Relaxed structures: Pmmn Ag3Sn(100) on Pmc21 AlGaN2(110) [wurtzite (10-10)]

1 cell of Ag3Sn(100) on 1 of AlGaN2(110), with [001] along [001]; the film is strained by +4.2% and −1.5% in the plane and −1.2% along its normal. The learned potential PET-MAD placed the film on the substrate, for up to three pairs of terminations. DFT then relaxed up to 6 Å on each side of the interface, with the rest of the substrate held and the rest of the film rigid, and the same atoms of each slab alone.

The interface (15 Ag, 14 Al, 14 Ga, 28 N and 5 Sn atoms), relaxed in r2SCAN+rVV10:
76
Lattice="5.0877 0 0 0 6.2776 0 0 0 43.2" pbc="T T F"
N 0.664 0.733 7.074
N 0.598 3.94 7.072
Al 2.41 0.768 7.296
Ga 2.391 3.917 7.296
Ga 0.029 2.321 7.848
N 3.162 2.312 7.948
Al 0.021 5.492 7.855
N 3.219 5.51 7.887
N 0.578 5.511 9.728
N 0.655 2.307 9.769
Al 2.534 2.336 9.789
Ga 2.524 5.49 9.789
Al 0.013 0.778 10.64
N 3.203 0.804 10.63
Ga 0.016 3.901 10.642
N 3.137 3.882 10.666
N 0.58 0.807 12.445
Ga 2.542 0.782 12.459
N 0.655 3.876 12.485
Al 2.544 3.909 12.466
N 3.199 2.38 13.35
Al 0 2.348 13.368
N 3.124 5.449 13.39
Ga 5.086 5.475 13.375
N 0.58 2.379 15.165
Ga 2.542 2.354 15.179
N 0.655 5.448 15.205
Al 2.544 5.481 15.186
N 3.124 0.744 16.11
Ga 5.086 0.769 16.095
Al 0 3.92 16.088
N 3.199 3.952 16.07
N 0.655 0.743 17.925
Al 2.544 0.775 17.906
Ga 2.542 3.926 17.899
N 0.58 3.951 17.884
N 3.124 2.316 18.829
Ga 5.086 2.341 18.815
Al 0 5.492 18.808
N 3.199 5.524 18.789
N 0.654 2.321 20.649
Al 2.547 2.347 20.624
N 0.586 5.519 20.607
Ga 2.544 5.498 20.616
N 3.202 0.814 21.496
Al 5.087 0.784 21.514
N 3.127 3.893 21.538
Ga 5.08 3.918 21.531
N 0.61 0.812 23.317
Ga 2.562 0.813 23.339
Al 2.559 3.9 23.348
N 0.672 3.895 23.381
N 3.231 2.389 24.163
Al 5.06 2.35 24.196
N 3.16 5.464 24.19
Ga 0.016 5.497 24.277
Sn 2.755 5.495 26.338
Ag 2.787 2.36 26.408
Ag 0.279 0.754 26.608
Ag 0.278 3.95 26.626
Ag 3.445 0.783 28.835
Ag 3.442 3.927 28.839
Sn 0.894 2.349 28.908
Ag 0.867 5.494 29.039
Ag 0.086 0.787 31.287
Ag 2.673 2.352 31.287
Ag 0.091 3.916 31.288
Sn 2.675 5.491 31.287
Ag 0.927 5.493 33.64
Ag 3.437 0.716 33.655
Sn 0.846 2.353 33.651
Ag 3.435 3.988 33.656
Ag 2.699 2.352 35.934
Ag 0.118 0.737 35.959
Ag 0.12 3.969 35.956
Sn 2.698 5.496 36.224

The strained slab of Pmmn Ag3Sn(100) alone (15 Ag and 5 Sn atoms), relaxed in r2SCAN+rVV10:
20
Lattice="5.0877 0 0 0 6.2776 0 0 0 23.04" pbc="T T F"
Sn 2.749 5.489 6.669
Ag 0.18 0.723 6.809
Ag 0.181 3.979 6.809
Ag 2.779 2.351 6.857
Sn 0.89 2.35 9.104
Ag 3.496 0.73 9.151
Ag 3.498 3.971 9.153
Ag 0.968 5.489 9.17
Ag 0.144 0.785 11.517
Ag 2.73 2.351 11.517
Ag 0.149 3.914 11.518
Sn 2.732 5.489 11.517
Ag 3.494 0.715 13.885
Sn 0.904 2.351 13.881
Ag 3.492 3.986 13.886
Ag 0.985 5.492 13.871
Ag 0.175 0.736 16.189
Ag 2.756 2.35 16.164
Ag 0.177 3.968 16.186
Sn 2.756 5.495 16.454
